Relaxed crystal structures

Ca2Zn6Ge3 (P-62m), relaxed in r2SCAN:
{"group": "P-62m", "cell": {"a": 7.559, "c": 4.143}, "sites": [["Ca", "2d", "1/3", "2/3", 0.5], ["Zn", "3f", 0.7041, 0, 0], ["Zn", "3g", 0.1893, 0, 0.5], ["Ge", "3f", 0.3701, 0, 0]]}

Pt4Zn3Ge5 (P-4m2), relaxed in r2SCAN:
{"group": "P-4m2", "cell": {"a": 4.291, "c": 11.5}, "sites": [["Pt", "2g", 0, 0.5, 0.1309], ["Pt", "2g", 0, 0.5, 0.6281], ["Zn", "1a", 0, 0, 0], ["Zn", "1b", 0.5, 0.5, 0], ["Zn", "1c", 0.5, 0.5, 0.5], ["Ge", "1d", 0, 0, 0.5], ["Ge", "2e", 0, 0, 0.2469], ["Ge", "2f", 0.5, 0.5, 0.2495]]}

CaPtZn2Ge (I4mm), relaxed in r2SCAN:
{"group": "I4mm", "cell": {"a": 4.175, "c": 10.743}, "sites": [["Ca", "2a", 0, 0, 0], ["Pt", "2a", 0, 0, 0.3886], ["Ge", "2a", 0, 0, 0.6139], ["Zn", "4b", 0, 0.5, 0.2506]]}

Pt4Cd3Ge5 (P-43m), relaxed in PBEsol:
{"group": "P-43m", "cell": {"a": 6.119}, "sites": [["Pt", "4e", 0.2343, 0.2343, 0.2343], ["Cd", "3c", 0, 0.5, 0.5], ["Ge", "3d", 0.5, 0, 0], ["Ge", "1a", 0, 0, 0], ["Ge", "1b", 0.5, 0.5, 0.5]]}

Pt4Zn3Ge3Si2 (P-43m), relaxed in r2SCAN:
{"group": "P-43m", "cell": {"a": 5.888}, "sites": [["Pt", "4e", 0.2449, 0.2449, 0.2449], ["Zn", "3c", 0, 0.5, 0.5], ["Ge", "3d", 0.5, 0, 0], ["Si", "1a", 0, 0, 0], ["Si", "1b", 0.5, 0.5, 0.5]]}

Pt2ZnGe2 (P-3m1), relaxed in r2SCAN:
{"group": "P-3m1", "cell": {"a": 4.32, "c": 5.193}, "sites": [["Pt", "2d", "1/3", "2/3", 0.1868], ["Zn", "1a", 0, 0, 0], ["Ge", "2d", "1/3", "2/3", 0.6731]]}
